Relaxed surfaces of LiRhP2O7 (P21)

Miller indices refer to the conventional cell with roughly a = 4.8 Å, b = 8.1 Å, c = 6.9 Å, beta = 109.0°. A slab's termination, or an adsorbate's site, needn't be the most stable one. Unless it was free, the lattice is the bulk crystal's, which may come from another functional.

A (001) slab (4 Li, 28 O, 8 P and 4 Rh atoms), relaxed in RPBE:
44
Lattice="4.9091 0 0 0 8.3215 0 0 0 29.4106" pbc="T T F"
O 2.018 5.177 7.221
P 1.894 4.422 8.484
O 2.705 3.08 8.653
O 0.394 4.209 8.905
O 2.543 5.437 9.704
Rh 4.276 2.754 9.816
Li 4.317 7.85 10.34
O 3.151 1.057 10.548
O 0.972 2.316 11.18
P 2.97 5.217 11.207
O 1.149 8.058 11.317
P 1.882 1.108 11.434
O 3.688 3.827 11.416
O 3.943 6.39 11.476
O 1.736 5.196 12.138
Li 0.518 3.715 12.576
Rh 0.56 6.759 12.858
O 2.305 1.32 12.987
O 4.388 8.303 13.646
O 4.725 5.17 13.998
P 2.937 0.26 14.065
O 2.044 7.321 14.167
O 0.724 3.16 15.243
P 4.74 4.42 15.346
O 2.953 1.009 15.412
O 3.29 4.142 15.765
O 0.463 5.481 16.424
Rh 2.209 2.598 16.553
Li 2.25 7.876 16.834
O 1.032 1.036 17.273
O 3.734 2.229 17.935
P 0.886 5.269 17.976
O 3.989 7.988 17.995
O 1.62 3.897 18.093
P 4.707 1.056 18.204
O 1.797 6.477 18.231
O 4.526 5.218 18.862
Li 3.36 3.689 19.071
Rh 3.401 6.915 19.595
O 0.225 1.277 19.706
O 2.374 0.049 20.505
O 0.063 7.24 20.757
P 0.874 0.261 20.926
O 0.75 1.016 22.19

A (001) slab with H added as an adsorbate (1 H, 8 Li, 56 O, 16 P and 8 Rh atoms, net moment 1 μB), relaxed in RPBE with the first 74 atoms held:
89
Lattice="4.9091 8.3215 0 -4.9091 8.3215 0 0 0 29.4106" pbc="T T F"
O -2.891 5.177 5.971
O 2.018 5.177 5.971
P 1.894 4.422 7.234
P 1.894 12.744 7.234
O -2.204 11.401 7.403
O 2.705 11.401 7.403
O 0.394 4.209 7.655
O 0.394 12.531 7.655
O -2.366 5.437 8.454
O 2.543 5.437 8.454
Rh -0.633 2.754 8.566
Rh -0.633 11.076 8.566
Li -0.592 7.85 9.09
Li 4.317 7.85 9.09
O -1.758 9.378 9.298
O 3.151 9.378 9.298
O 0.972 2.316 9.93
O 0.972 10.638 9.93
P -1.939 5.217 9.957
P 2.97 5.217 9.957
O -3.761 8.058 10.067
O 1.149 8.058 10.067
O -1.221 3.827 10.166
O -0.966 6.39 10.226
P -3.027 9.429 10.184
P 1.882 9.429 10.184
O -1.221 12.149 10.166
O -0.966 14.712 10.226
O 1.736 5.196 10.888
O 1.736 13.518 10.888
Li 0.518 3.715 11.326
Li 0.518 12.036 11.326
Rh 0.56 6.759 11.608
Rh 0.56 15.08 11.608
O -2.604 9.642 11.737
O 2.305 9.642 11.737
O -0.521 8.303 12.396
O 4.388 8.303 12.396
O -0.185 5.17 12.748
O -0.185 13.491 12.748
P -1.972 8.581 12.815
P 2.937 8.581 12.815
O -2.865 7.321 12.917
O 2.044 7.321 12.917
O 0.724 3.16 13.993
O 0.724 11.482 13.993
P -0.169 4.42 14.096
P -0.169 12.742 14.096
O -1.956 9.331 14.162
O 2.953 9.331 14.162
O -1.62 4.142 14.515
O -1.62 12.464 14.515
O 0.463 5.481 15.174
O 0.463 13.803 15.174
Rh -2.7 10.92 15.303
Rh 2.209 10.92 15.303
Li -2.659 7.876 15.584
Li 2.25 7.876 15.584
O -3.877 9.357 16.023
O 1.032 9.357 16.023
O -1.175 2.229 16.685
P 0.886 5.269 16.726
O -0.92 7.988 16.745
O 3.989 7.988 16.745
O -1.175 10.551 16.685
P 0.886 13.59 16.726
O 1.62 3.897 16.843
O 1.62 12.219 16.843
P -0.202 1.056 16.954
O -3.112 6.477 16.981
O 1.797 6.477 16.981
P -0.202 9.378 16.954
O -0.383 5.218 17.612
O -0.383 13.539 17.612
Li -1.575 3.737 17.743
Li -1.532 12.038 17.773
Rh -1.505 6.846 18.393
Rh 3.327 6.847 18.386
O 0.231 1.257 18.496
O 0.217 9.587 18.469
O 2.34 8.338 19.312
O -2.582 8.336 19.355
O 0.043 7.229 19.59
P -4.068 8.505 19.606
O -0.024 15.569 19.648
P 0.842 8.578 19.709
O -4.194 9.358 20.947
O 0.714 9.37 20.956
H -0.193 1.008 21.303

A (001) slab with H added as an adsorbate (1 H, 8 Li, 56 O, 16 P and 8 Rh atoms, net moment 1 μB), relaxed in RPBE with the first 74 atoms held:
89
Lattice="4.9091 8.3215 0 -4.9091 8.3215 0 0 0 29.4106" pbc="T T F"
O -2.891 5.177 5.971
O 2.018 5.177 5.971
P 1.894 4.422 7.234
P 1.894 12.744 7.234
O -2.204 11.401 7.403
O 2.705 11.401 7.403
O 0.394 4.209 7.655
O 0.394 12.531 7.655
O -2.366 5.437 8.454
O 2.543 5.437 8.454
Rh -0.633 2.754 8.566
Rh -0.633 11.076 8.566
Li -0.592 7.85 9.09
Li 4.317 7.85 9.09
O -1.758 9.378 9.298
O 3.151 9.378 9.298
O 0.972 2.316 9.93
O 0.972 10.638 9.93
P -1.939 5.217 9.957
P 2.97 5.217 9.957
O -3.761 8.058 10.067
O 1.149 8.058 10.067
O -1.221 3.827 10.166
O -0.966 6.39 10.226
P -3.027 9.429 10.184
P 1.882 9.429 10.184
O -1.221 12.149 10.166
O -0.966 14.712 10.226
O 1.736 5.196 10.888
O 1.736 13.518 10.888
Li 0.518 3.715 11.326
Li 0.518 12.036 11.326
Rh 0.56 6.759 11.608
Rh 0.56 15.08 11.608
O -2.604 9.642 11.737
O 2.305 9.642 11.737
O -0.521 8.303 12.396
O 4.388 8.303 12.396
O -0.185 5.17 12.748
O -0.185 13.491 12.748
P -1.972 8.581 12.815
P 2.937 8.581 12.815
O -2.865 7.321 12.917
O 2.044 7.321 12.917
O 0.724 3.16 13.993
O 0.724 11.482 13.993
P -0.169 4.42 14.096
P -0.169 12.742 14.096
O -1.956 9.331 14.162
O 2.953 9.331 14.162
O -1.62 4.142 14.515
O -1.62 12.464 14.515
O 0.463 5.481 15.174
O 0.463 13.803 15.174
Rh -2.7 10.92 15.303
Rh 2.209 10.92 15.303
Li -2.659 7.876 15.584
Li 2.25 7.876 15.584
O -3.877 9.357 16.023
O 1.032 9.357 16.023
O -1.175 2.229 16.685
P 0.886 5.269 16.726
O -0.92 7.988 16.745
O 3.989 7.988 16.745
O -1.175 10.551 16.685
P 0.886 13.59 16.726
O 1.62 3.897 16.843
O 1.62 12.219 16.843
P -0.202 1.056 16.954
O -3.112 6.477 16.981
O 1.797 6.477 16.981
P -0.202 9.378 16.954
O -0.383 5.218 17.612
O -0.383 13.539 17.612
Li -1.546 3.718 17.793
Li -1.56 12.017 17.777
Rh 3.399 6.862 18.329
O 0.225 1.243 18.466
Rh -1.611 6.807 18.453
O 0.211 9.626 18.489
O 2.304 8.323 19.209
O -2.613 8.263 19.387
O -0.014 15.531 19.565
P -4.114 8.553 19.737
P 0.946 8.791 19.715
O -0.046 7.417 19.875
H -0.555 7.594 20.694
O 0.852 9.595 20.945
O -4.29 9.339 20.975

A (001) slab with H added as an adsorbate (1 H, 8 Li, 56 O, 16 P and 8 Rh atoms, net moment 1 μB), relaxed in RPBE with the first 74 atoms held:
89
Lattice="4.9091 8.3215 0 -4.9091 8.3215 0 0 0 29.4106" pbc="T T F"
O -2.891 5.177 5.971
O 2.018 5.177 5.971
P 1.894 4.422 7.234
P 1.894 12.744 7.234
O -2.204 11.401 7.403
O 2.705 11.401 7.403
O 0.394 4.209 7.655
O 0.394 12.531 7.655
O -2.366 5.437 8.454
O 2.543 5.437 8.454
Rh -0.633 2.754 8.566
Rh -0.633 11.076 8.566
Li -0.592 7.85 9.09
Li 4.317 7.85 9.09
O -1.758 9.378 9.298
O 3.151 9.378 9.298
O 0.972 2.316 9.93
O 0.972 10.638 9.93
P -1.939 5.217 9.957
P 2.97 5.217 9.957
O -3.761 8.058 10.067
O 1.149 8.058 10.067
O -1.221 3.827 10.166
O -0.966 6.39 10.226
P -3.027 9.429 10.184
P 1.882 9.429 10.184
O -1.221 12.149 10.166
O -0.966 14.712 10.226
O 1.736 5.196 10.888
O 1.736 13.518 10.888
Li 0.518 3.715 11.326
Li 0.518 12.036 11.326
Rh 0.56 6.759 11.608
Rh 0.56 15.08 11.608
O -2.604 9.642 11.737
O 2.305 9.642 11.737
O -0.521 8.303 12.396
O 4.388 8.303 12.396
O -0.185 5.17 12.748
O -0.185 13.491 12.748
P -1.972 8.581 12.815
P 2.937 8.581 12.815
O -2.865 7.321 12.917
O 2.044 7.321 12.917
O 0.724 3.16 13.993
O 0.724 11.482 13.993
P -0.169 4.42 14.096
P -0.169 12.742 14.096
O -1.956 9.331 14.162
O 2.953 9.331 14.162
O -1.62 4.142 14.515
O -1.62 12.464 14.515
O 0.463 5.481 15.174
O 0.463 13.803 15.174
Rh -2.7 10.92 15.303
Rh 2.209 10.92 15.303
Li -2.659 7.876 15.584
Li 2.25 7.876 15.584
O -3.877 9.357 16.023
O 1.032 9.357 16.023
O -1.175 2.229 16.685
P 0.886 5.269 16.726
O -0.92 7.988 16.745
O 3.989 7.988 16.745
O -1.175 10.551 16.685
P 0.886 13.59 16.726
O 1.62 3.897 16.843
O 1.62 12.219 16.843
P -0.202 1.056 16.954
O -3.112 6.477 16.981
O 1.797 6.477 16.981
P -0.202 9.378 16.954
O -0.383 5.218 17.612
O -0.383 13.539 17.612
Li -1.544 3.681 17.806
Li -1.567 12.023 17.868
Rh -1.53 6.901 18.335
Rh 3.333 6.781 18.426
O 0.23 1.271 18.475
O 0.191 9.585 18.477
O 2.283 8.294 19.092
O -2.612 8.272 19.296
H 2.8 5.818 19.508
O -0.028 7.249 19.568
O -0.034 15.524 19.567
P -4.109 8.546 19.671
P 0.842 8.552 19.673
O 0.835 9.299 20.947
O -4.245 9.271 20.956

A (100) slab with H added as an adsorbate (1 H, 4 Li, 28 O, 8 P and 4 Rh atoms, net moment 1 μB), relaxed in RPBE with the first 29 atoms held:
45
Lattice="7.0978 0 0 0 8.3215 0 0 0 24.184" pbc="T T F"
O 4.447 4.093 5.9
Li 0.654 4.533 6.813
O 6.757 6.011 7.042
O 2.244 3.42 7.054
P 3.7 4.016 7.177
O 6.934 0.211 7.357
Rh 1.175 1.696 7.465
O 6.937 3.056 7.887
O 3.591 5.343 8.013
P 6.749 7.14 8.011
O 4.41 2.879 8.224
O 2.271 0.82 8.821
P 5.793 3.045 8.97
O 0.967 6.9 9.013
O 5.513 7.241 8.971
O 5.874 4.417 9.684
Rh 4.366 5.769 9.829
P 1.79 8.005 9.824
O 5.916 1.868 9.943
Li 4.716 0.331 10.042
O 3.115 7.358 10.287
O 3.138 4.336 10.668
O 0.999 0.175 11.016
O 1.021 3.197 11.397
Li 6.518 4.492 11.642
O 5.319 6.029 11.741
Rh 6.868 1.608 11.855
P 2.346 3.844 11.86
O 5.36 0.256 12
O 3.208 2.707 12.67
P 5.358 7.208 12.719
O 5.76 3.079 12.771
O 1.854 4.9 12.904
O 6.788 7.032 13.488
O 0.704 1.109 13.617
P 4.497 2.96 13.681
O 4.282 7.261 13.815
Li 3.17 0.466 14.266
O 4.319 4.317 14.394
Rh 2.925 5.752 14.397
P 0.422 8.138 14.413
O 4.496 1.768 14.619
O 1.714 7.486 14.904
H 5.889 0.805 15.409
O 6.589 0.138 15.654

A (100) slab with H added as an adsorbate (1 H, 4 Li, 28 O, 8 P and 4 Rh atoms, net moment 1 μB), relaxed in RPBE with the first 29 atoms held:
45
Lattice="7.0978 0 0 0 8.3215 0 0 0 24.184" pbc="T T F"
O 4.447 4.093 5.9
Li 0.654 4.533 6.813
O 6.757 6.011 7.042
O 2.244 3.42 7.054
P 3.7 4.016 7.177
O 6.934 0.211 7.357
Rh 1.175 1.696 7.465
O 6.937 3.056 7.887
O 3.591 5.343 8.013
P 6.749 7.14 8.011
O 4.41 2.879 8.224
O 2.271 0.82 8.821
P 5.793 3.045 8.97
O 0.967 6.9 9.013
O 5.513 7.241 8.971
O 5.874 4.417 9.684
Rh 4.366 5.769 9.829
P 1.79 8.005 9.824
O 5.916 1.868 9.943
Li 4.716 0.331 10.042
O 3.115 7.358 10.287
O 3.138 4.336 10.668
O 0.999 0.175 11.016
O 1.021 3.197 11.397
Li 6.518 4.492 11.642
O 5.319 6.029 11.741
Rh 6.868 1.608 11.855
P 2.346 3.844 11.86
O 5.36 0.256 12
O 3.198 2.721 12.638
O 5.736 3.068 12.729
P 5.643 7.224 12.716
O 1.85 4.889 12.93
O 0.046 7.031 13.176
O 2.437 7.73 13.262
O 0.582 1.184 13.636
P 4.487 2.938 13.667
Rh 3.307 5.944 13.702
P 1.081 8.076 13.996
O 4.868 7.137 14.081
O 4.265 4.325 14.334
O 4.48 1.809 14.638
Li 3.656 0.212 14.918
H 2.572 6.044 15.02
O 1.175 7.835 15.469

A (100) slab (4 Li, 28 O, 8 P and 4 Rh atoms), relaxed in RPBE with the first 29 atoms held:
44
Lattice="7.0978 0 0 0 8.3215 0 0 0 24.184" pbc="T T F"
O 4.447 4.093 5.9
Li 0.654 4.533 6.813
O 6.757 6.011 7.042
O 2.244 3.42 7.054
P 3.7 4.016 7.177
O 6.934 0.211 7.357
Rh 1.175 1.696 7.465
O 6.937 3.056 7.887
O 3.591 5.343 8.013
P 6.749 7.14 8.011
O 4.41 2.879 8.224
O 2.271 0.82 8.821
P 5.793 3.045 8.97
O 0.967 6.9 9.013
O 5.513 7.241 8.971
O 5.874 4.417 9.684
Rh 4.366 5.769 9.829
P 1.79 8.005 9.824
O 5.916 1.868 9.943
Li 4.716 0.331 10.042
O 3.115 7.358 10.287
O 3.138 4.336 10.668
O 0.999 0.175 11.016
O 1.021 3.197 11.397
Li 6.518 4.492 11.642
O 5.319 6.029 11.741
Rh 6.868 1.608 11.855
P 2.346 3.844 11.86
O 5.36 0.256 12
O 3.169 2.74 12.672
O 5.721 3.083 12.714
P 5.438 7.206 12.714
O 1.864 4.982 12.861
O 6.817 7.037 13.468
O 0.537 1.18 13.673
P 4.484 2.982 13.673
O 4.29 7.22 13.794
Rh 2.958 5.858 14.219
O 4.298 4.374 14.329
P 0.433 8.175 14.512
O 4.475 1.851 14.641
O 1.889 7.58 14.63
Li 3.466 0.381 14.853
O 6.789 8.252 15.792
